Relaxed structures: FeCo4Ga3

Biaxial strain was applied to FeCo4Ga3 in the (0001) plane. Positive strain is tensile. Indices refer to the conventional cell of the ordered crystal (R-3m). On the cubic axes of the simpler crystal in which Fe and Ga aren't told apart, (0001) is of the type {111}. The atoms and the rest of the lattice relaxed, so that the only stress is the imposed one.

FeCo4Ga3 (R-3m), -1% biaxial strain in the (0001) plane, spin-polarized, relaxed in PBEsol (VASP):
{"group": "R-3m", "cell": {"a": 3.953, "c": 19.811}, "sites": [["Co", "6c", 0, 0, 0.1246], ["Co", "6c", 0, 0, 0.3741], ["Fe", "3a", 0, 0, 0], ["Ga", "3b", 0, 0, 0.5], ["Ga", "6c", 0, 0, 0.2522]]}

FeCo4Ga3 (R-3m), -2% biaxial strain in the (0001) plane, spin-polarized, relaxed in PBEsol (VASP):
{"group": "R-3m", "cell": {"a": 3.913, "c": 19.973}, "sites": [["Co", "6c", 0, 0, 0.1244], ["Co", "6c", 0, 0, 0.3739], ["Fe", "3a", 0, 0, 0], ["Ga", "3b", 0, 0, 0.5], ["Ga", "6c", 0, 0, 0.2522]]}

FeCo4Ga3 (R-3m), -3% biaxial strain in the (0001) plane, spin-polarized, relaxed in PBEsol (VASP):
{"group": "R-3m", "cell": {"a": 3.873, "c": 20.156}, "sites": [["Co", "6c", 0, 0, 0.1243], ["Co", "6c", 0, 0, 0.3736], ["Fe", "3a", 0, 0, 0], ["Ga", "3b", 0, 0, 0.5], ["Ga", "6c", 0, 0, 0.2522]]}

FeCo4Ga3 (R-3m), -3% biaxial strain in the (0001) plane, other dimensions held, spin-polarized, relaxed in PBEsol (VASP):
{"group": "R-3m", "cell": {"a": 3.873, "c": 19.667}, "sites": [["Co", "6c", 0, 0, 0.1246], ["Co", "6c", 0, 0, 0.374], ["Fe", "3a", 0, 0, 0], ["Ga", "3b", 0, 0, 0.5], ["Ga", "6c", 0, 0, 0.252]]}
